Relaxed structures: R3m BaTiO3(11-20) on P-4m2 AlInP2(100) [zincblende (110)]

1 cell of BaTiO3(11-20) on 1 of AlInP2(100), with [1-10-1] along [010]; the film is strained by +0.4% and −0.1% in the plane and +0.6% along its normal. The learned potential PET-MAD placed the film on the substrate, for up to three pairs of terminations. DFT then relaxed up to 6 Å on each side of the interface, with the rest of the substrate held and the rest of the film rigid, and the same atoms of each slab alone.

The interface (5 Al, 7 Ba, 5 In, 21 O, 10 P and 7 Ti atoms), relaxed in r2SCAN+rVV10:
55
Lattice="3.9996 0 0 0 5.688 0 0 0 53.76" pbc="T T F"
P 1.995 3.938 7.288
In 3.994 5.266 7.871
P 0 1.528 9.426
Al 2.001 2.82 9.377
P 2.001 4.105 11.419
In 0.002 5.67 11.467
P 0 1.55 13.435
Al 2 2.844 13.435
In 0 0 15.435
P 2 4.138 15.435
P 0 1.55 17.434
Al 2 2.844 17.434
In 0 0 19.434
P 2 4.138 19.434
P 0.004 1.548 21.439
Al 2.004 2.846 21.437
P 2.013 4.165 23.419
In 0.013 0.029 23.476
Al 2.005 2.802 25.352
P 0.017 1.5 25.52
O 1.93 3.705 26.938
Ba 3.83 5.309 28.038
O 3.924 2.495 28.498
Ti 1.751 2.65 28.456
O 1.903 0.983 29.577
O 1.883 3.934 29.732
O 3.919 5.388 31.091
Ti 1.769 5.507 31.071
Ba 3.824 2.587 31.158
O 1.878 1.113 32.449
O 1.875 3.958 32.552
O 3.911 2.538 33.935
Ti 1.781 2.697 33.933
Ba 3.833 5.458 33.934
O 1.871 3.921 35.337
O 1.874 1.078 35.378
Ba 3.833 2.614 36.777
O 3.911 5.382 36.778
Ti 1.781 5.541 36.776
O 1.871 1.077 38.18
O 1.874 3.922 38.221
O 3.911 2.538 39.621
Ti 1.781 2.697 39.619
Ba 3.833 5.458 39.62
O 1.871 3.921 41.023
O 1.874 1.078 41.064
Ba 3.834 2.583 42.424
O 3.904 5.38 42.475
Ti 1.776 5.526 42.481
O 1.871 3.925 43.789
O 1.873 1.002 43.936
Ti 1.836 2.804 45.203
O 3.879 2.43 45.282
Ba 3.848 5.425 45.414
O 1.865 4.009 46.453

The strained slab of R3m BaTiO3(11-20) alone (7 Ba, 21 O and 7 Ti atoms), relaxed in r2SCAN+rVV10:
35
Lattice="3.9996 0 0 0 5.688 0 0 0 33.6" pbc="T T F"
O 1.872 4.073 7.138
Ba 3.865 5.468 8.184
O 3.877 2.482 8.301
Ti 1.869 2.853 8.37
O 1.881 1.043 9.634
O 1.882 3.963 9.797
Ba 3.852 2.63 11.146
O 3.911 5.426 11.098
Ti 1.798 5.576 11.098
O 1.887 1.153 12.481
O 1.885 3.991 12.583
O 3.922 2.575 13.955
Ti 1.792 2.734 13.953
Ba 3.844 5.494 13.954
O 1.885 1.114 15.398
O 1.883 3.957 15.357
Ba 3.844 2.65 16.797
O 3.922 5.418 16.798
Ti 1.792 5.578 16.796
O 1.883 1.113 18.2
O 1.885 3.958 18.241
O 3.922 2.575 19.641
Ti 1.792 2.734 19.639
Ba 3.844 5.494 19.64
O 1.883 3.957 21.043
O 1.885 1.114 21.084
Ba 3.845 2.619 22.444
O 3.915 5.417 22.495
Ti 1.787 5.563 22.501
O 1.882 3.962 23.809
O 1.884 1.038 23.956
Ti 1.847 2.84 25.223
O 3.89 2.467 25.302
Ba 3.859 5.461 25.434
O 1.876 4.045 26.473

The interface (5 Al, 7 Ba, 5 In, 21 O, 10 P and 7 Ti atoms), relaxed in r2SCAN+rVV10:
55
Lattice="3.9996 0 0 0 5.688 0 0 0 53.76" pbc="T T F"
P 3.997 1.447 7.125
Al 1.998 2.474 7.799
In 0.002 0.021 9.25
P 2 4.163 9.417
P 0.001 1.526 11.337
Al 2.001 2.829 11.394
In 0 0 13.366
P 2 4.138 13.366
P 0 1.55 15.366
Al 2 2.844 15.366
In 0 0 17.365
P 2 4.138 17.365
P 0 1.55 19.365
Al 2 2.844 19.365
In 0.006 0.004 21.372
P 2.006 4.138 21.363
P 0.012 1.569 23.381
Al 2.012 2.873 23.388
In 0.014 5.537 25.206
P 2.016 4.036 25.425
O 3.938 0.831 27.187
Ba 1.878 2.381 28.19
O 1.95 5.181 28.606
Ti 3.818 5.414 28.615
O 3.935 3.697 29.751
O 3.913 0.953 29.93
Ti 3.808 2.548 31.235
O 1.955 2.415 31.262
Ba 1.867 5.303 31.32
O 3.917 3.827 32.62
O 3.914 0.979 32.729
Ba 1.872 2.482 34.102
O 1.951 5.25 34.103
Ti 3.82 5.409 34.102
O 3.911 0.945 35.506
O 3.913 3.79 35.546
O 1.951 2.406 36.946
Ti 3.82 2.565 36.945
Ba 1.872 5.326 36.945
O 3.911 3.789 38.349
O 3.913 0.946 38.389
Ba 1.872 2.482 39.788
O 1.951 5.25 39.789
Ti 3.82 5.409 39.788
O 3.911 0.945 41.192
O 3.913 3.79 41.232
O 1.944 2.404 42.644
Ti 3.815 2.551 42.65
Ba 1.873 5.295 42.592
O 3.91 0.95 43.957
O 3.912 3.714 44.104
Ti 3.875 5.516 45.371
O 1.919 5.142 45.451
Ba 1.887 2.449 45.582
O 3.905 1.033 46.621
